Relaxed structures: P63/mmc MoTe2(0001) on P-4m2 AlInAs2(001) [zincblende (100)]

10 cells of MoTe2(0001) on 6 of AlInAs2(001), with [1-100] along [110]; the film is strained by −0.9% and −4.7% in the plane and +2.4% along its normal. The learned potential PET-MAD placed the film on the substrate, for up to three pairs of terminations. DFT then relaxed up to 6 Å on each side of the interface, with the rest of the substrate held and the rest of the film rigid, and the same atoms of each slab alone.

The interface (24 Al, 48 As, 24 In, 40 Mo and 80 Te atoms), relaxed in r2SCAN+rVV10:
216
Lattice="4.1398 4.1398 0 -12.4194 12.4194 0 0 0 64" pbc="T T F"
In -0.003 0.006 7.181
In -4.143 4.146 7.181
In -8.283 8.286 7.181
As 0 2.473 7.381
As 0.002 5.818 7.381
As -4.14 6.612 7.381
As -4.138 9.958 7.381
As -8.28 10.752 7.381
As -8.277 14.098 7.381
Al -2.069 6.206 8.808
Al 2.068 6.207 8.81
Al -6.209 10.346 8.808
Al -2.072 10.347 8.81
Al -10.349 14.486 8.808
Al -6.212 14.487 8.81
As -2.086 4.137 10.183
As 2.087 4.136 10.182
As -6.225 8.277 10.183
As -2.053 8.275 10.182
As -10.365 12.417 10.183
As -6.192 12.415 10.182
In 0 0 11.78
In -4.14 4.14 11.78
In 0 4.14 11.78
In -8.28 8.28 11.78
In -4.14 8.28 11.78
In -8.28 12.419 11.78
As 0 2.07 13.381
As -4.14 6.21 13.381
As 0 6.21 13.381
As -8.28 10.35 13.381
As -4.14 10.35 13.381
As -8.28 14.489 13.381
Al -2.07 2.07 14.729
Al 2.07 2.07 14.729
Al -6.21 6.21 14.729
Al -2.07 6.21 14.729
Al -10.35 10.35 14.729
Al -6.21 10.35 14.729
As -2.07 4.14 16.077
As 2.07 4.14 16.077
As -6.21 8.28 16.077
As -2.07 8.28 16.077
As -10.35 12.419 16.077
As -6.21 12.419 16.077
In 0 0 17.678
In -4.14 4.14 17.678
In 0 4.14 17.678
In -8.28 8.28 17.678
In -4.14 8.28 17.678
In -8.28 12.419 17.678
As 0 2.07 19.279
As -4.14 6.21 19.279
As 0 6.21 19.279
As -8.28 10.35 19.279
As -4.14 10.35 19.279
As -8.28 14.489 19.279
Al -2.07 2.07 20.627
Al 2.07 2.07 20.627
Al -6.21 6.21 20.627
Al -2.07 6.21 20.627
Al -10.35 10.35 20.627
Al -6.21 10.35 20.627
As -2.07 4.14 21.975
As 2.07 4.14 21.975
As -6.21 8.28 21.975
As -2.07 8.28 21.975
As -10.35 12.419 21.975
As -6.21 12.419 21.975
In 0 0 23.576
In -4.14 4.14 23.576
In 0 4.14 23.576
In -8.28 8.28 23.576
In -4.14 8.28 23.576
In -8.28 12.419 23.576
As -0.001 2.083 25.162
As -4.141 6.221 25.165
As 0.003 6.201 25.164
As -4.137 10.336 25.162
As -8.274 10.367 25.164
As -8.284 14.473 25.168
Al -2.067 2.077 26.521
Al 2.061 2.07 26.525
Al -2.068 6.213 26.517
Al -2.07 10.346 26.522
Al -10.347 10.351 26.515
Al -6.201 10.353 26.52
As 2.458 4.145 27.919
As -2.446 4.156 27.939
As -6.603 8.28 27.92
As -1.693 8.27 27.947
As -10.736 12.404 27.949
As -5.808 12.434 27.936
In -8.269 12.421 28.325
In 0.01 4.154 28.393
In -4.153 8.283 28.374
Te -0.44 0.447 31.498
Te -5.407 5.428 31.505
Te -2.104 6.246 31.497
Te 1.195 7.06 31.493
Te -7.09 11.206 31.513
Te -3.776 12.037 31.487
Te -9.546 13.71 31.523
Te -6.253 14.525 31.502
Te 0.365 3.753 31.559
Te -4.576 8.734 31.558
Mo -1.571 4.33 33.337
Mo 1.79 5.162 33.343
Mo -4.01 6.795 33.349
Mo -0.713 7.64 33.335
Mo -6.532 9.285 33.336
Mo -3.179 10.145 33.349
Mo -9.003 11.776 33.341
Mo -5.68 12.606 33.335
Mo 0.944 1.819 33.352
Mo -8.159 15.102 33.352
Te 0.37 3.762 35.157
Te 3.688 4.588 35.192
Te -5.411 5.416 35.18
Te -2.099 6.246 35.178
Te 1.2 7.072 35.175
Te -4.591 8.733 35.159
Te -7.079 11.211 35.164
Te -3.771 12.046 35.182
Te -9.553 13.695 35.178
Te -6.244 14.52 35.177
Te 0.952 1.847 38.701
Te -1.532 4.33 38.701
Te 1.78 5.159 38.701
Te -4.016 6.814 38.701
Te -0.704 7.642 38.701
Te -6.5 9.298 38.701
Te -3.188 10.126 38.701
Te -8.984 11.782 38.701
Te -5.672 12.61 38.701
Te -8.156 15.094 38.701
Mo -0.439 0.455 40.533
Mo -2.923 2.938 40.533
Mo 0.389 3.767 40.533
Mo -5.406 5.422 40.533
Mo -2.095 6.25 40.533
Mo -7.89 7.906 40.533
Mo -4.579 8.734 40.533
Mo -10.374 10.39 40.533
Mo -7.062 11.218 40.533
Mo -9.546 13.702 40.533
Te 0.951 1.846 42.367
Te -1.533 4.33 42.367
Te 1.779 5.158 42.367
Te -4.017 6.814 42.367
Te -0.705 7.642 42.367
Te -6.5 9.298 42.367
Te -3.189 10.126 42.367
Te -8.984 11.782 42.367
Te -5.673 12.61 42.367
Te -8.156 15.094 42.367
Te -0.454 0.475 45.984
Te -2.938 2.959 45.984
Te 0.374 3.787 45.984
Te -5.422 5.443 45.984
Te -2.11 6.271 45.984
Te -7.905 7.926 45.984
Te -4.594 8.755 45.984
Te -10.389 10.41 45.984
Te -7.077 11.238 45.984
Te -9.561 13.722 45.984
Mo 0.937 1.868 47.816
Mo -1.547 4.352 47.816
Mo 1.765 5.18 47.816
Mo -4.031 6.836 47.816
Mo -0.719 7.664 47.816
Mo -6.515 9.319 47.816
Mo -3.203 10.147 47.816
Mo -8.998 11.803 47.816
Mo -5.687 12.631 47.816
Mo -8.171 15.115 47.816
Te -0.452 0.475 49.648
Te -2.936 2.959 49.648
Te 0.376 3.787 49.648
Te -5.42 5.443 49.648
Te -2.108 6.271 49.648
Te -7.903 7.927 49.648
Te -4.591 8.755 49.648
Te -10.387 10.411 49.648
Te -7.075 11.239 49.648
Te -9.559 13.723 49.648
Te 0.956 1.881 53.179
Te -1.528 4.365 53.179
Te 1.784 5.193 53.179
Te -4.011 6.849 53.179
Te -0.7 7.677 53.179
Te -6.495 9.333 53.179
Te -3.183 10.161 53.179
Te -8.979 11.817 53.179
Te -5.667 12.645 53.179
Te -8.151 15.129 53.179
Mo -0.435 0.49 55.011
Mo -2.919 2.974 55.011
Mo 0.393 3.802 55.011
Mo -5.403 5.458 55.011
Mo -2.091 6.286 55.011
Mo -7.887 7.942 55.011
Mo -4.575 8.77 55.011
Mo -10.371 10.425 55.011
Mo -7.059 11.253 55.011
Mo -9.543 13.737 55.011
Te 0.956 1.88 56.839
Te -1.527 4.364 56.839
Te 1.784 5.192 56.839
Te -4.011 6.848 56.839
Te -0.7 7.676 56.839
Te -6.495 9.332 56.839
Te -3.183 10.16 56.839
Te -8.979 11.816 56.839
Te -5.667 12.644 56.839
Te -8.151 15.128 56.839

The strained slab of P63/mmc MoTe2(0001) alone (40 Mo and 80 Te atoms), relaxed in r2SCAN+rVV10:
120
Lattice="4.1398 4.1398 0 -12.4194 12.4194 0 0 0 38.4" pbc="T T F"
Te -0.441 0.46 6.534
Te -2.923 2.944 6.534
Te 0.387 3.772 6.533
Te -5.409 5.426 6.533
Te -2.097 6.256 6.533
Te -7.893 7.914 6.534
Te -4.581 8.74 6.534
Te -10.377 10.396 6.534
Te -7.064 11.224 6.534
Te -9.548 13.708 6.534
Mo 0.947 1.852 8.36
Mo -1.537 4.336 8.36
Mo 1.775 5.164 8.361
Mo -4.021 6.82 8.36
Mo -0.709 7.648 8.359
Mo -6.505 9.305 8.36
Mo -3.192 10.133 8.359
Mo -8.989 11.788 8.36
Mo -5.677 12.616 8.361
Mo -8.161 15.1 8.36
Te -0.443 0.46 10.191
Te -2.928 2.943 10.191
Te 0.384 3.77 10.192
Te -5.411 5.427 10.19
Te -2.1 6.255 10.191
Te -7.896 7.911 10.192
Te -4.583 8.739 10.19
Te -10.38 10.395 10.192
Te -7.067 11.224 10.192
Te -9.551 13.707 10.191
Te 0.959 1.87 13.729
Te -1.525 4.354 13.729
Te 1.787 5.182 13.729
Te -4.009 6.838 13.729
Te -0.697 7.666 13.729
Te -6.493 9.322 13.729
Te -3.181 10.15 13.729
Te -8.977 11.806 13.729
Te -5.665 12.634 13.729
Te -8.149 15.118 13.729
Mo -0.432 0.478 15.561
Mo -2.916 2.962 15.561
Mo 0.396 3.79 15.561
Mo -5.399 5.446 15.561
Mo -2.088 6.274 15.561
Mo -7.883 7.93 15.561
Mo -4.571 8.758 15.561
Mo -10.367 10.414 15.561
Mo -7.055 11.242 15.561
Mo -9.539 13.726 15.561
Te 0.958 1.87 17.396
Te -1.526 4.354 17.396
Te 1.786 5.182 17.396
Te -4.01 6.838 17.396
Te -0.698 7.666 17.396
Te -6.494 9.322 17.396
Te -3.182 10.15 17.396
Te -8.977 11.806 17.396
Te -5.666 12.634 17.396
Te -8.149 15.117 17.396
Te -0.447 0.499 21.013
Te -2.931 2.982 21.013
Te 0.381 3.81 21.013
Te -5.415 5.466 21.013
Te -2.103 6.294 21.013
Te -7.898 7.95 21.013
Te -4.587 8.778 21.013
Te -10.382 10.434 21.013
Te -7.071 11.262 21.013
Te -9.554 13.746 21.013
Mo 0.944 1.892 22.845
Mo -1.54 4.375 22.845
Mo 1.772 5.203 22.845
Mo -4.024 6.859 22.845
Mo -0.712 7.687 22.845
Mo -6.508 9.343 22.845
Mo -3.196 10.171 22.845
Mo -8.992 11.827 22.845
Mo -5.68 12.655 22.845
Mo -8.164 15.139 22.845
Te -0.445 0.499 24.677
Te -2.929 2.983 24.677
Te 0.383 3.811 24.677
Te -5.412 5.467 24.677
Te -2.101 6.295 24.677
Te -7.896 7.95 24.677
Te -4.585 8.778 24.677
Te -10.38 10.434 24.677
Te -7.068 11.262 24.677
Te -9.552 13.746 24.677
Te 0.963 1.905 28.207
Te -1.521 4.389 28.207
Te 1.791 5.217 28.207
Te -4.004 6.873 28.207
Te -0.693 7.701 28.207
Te -6.488 9.357 28.207
Te -3.176 10.184 28.207
Te -8.972 11.84 28.207
Te -5.66 12.668 28.207
Te -8.144 15.152 28.207
Mo -0.428 0.514 30.04
Mo -2.912 2.998 30.04
Mo 0.4 3.826 30.04
Mo -5.396 5.481 30.04
Mo -2.084 6.309 30.04
Mo -7.88 7.965 30.04
Mo -4.568 8.793 30.04
Mo -10.364 10.449 30.04
Mo -7.052 11.277 30.04
Mo -9.536 13.761 30.04
Te 0.963 1.904 31.867
Te -1.52 4.388 31.867
Te 1.791 5.216 31.867
Te -4.004 6.872 31.867
Te -0.693 7.7 31.867
Te -6.488 9.356 31.867
Te -3.176 10.184 31.867
Te -8.972 11.84 31.867
Te -5.66 12.668 31.867
Te -8.144 15.152 31.867
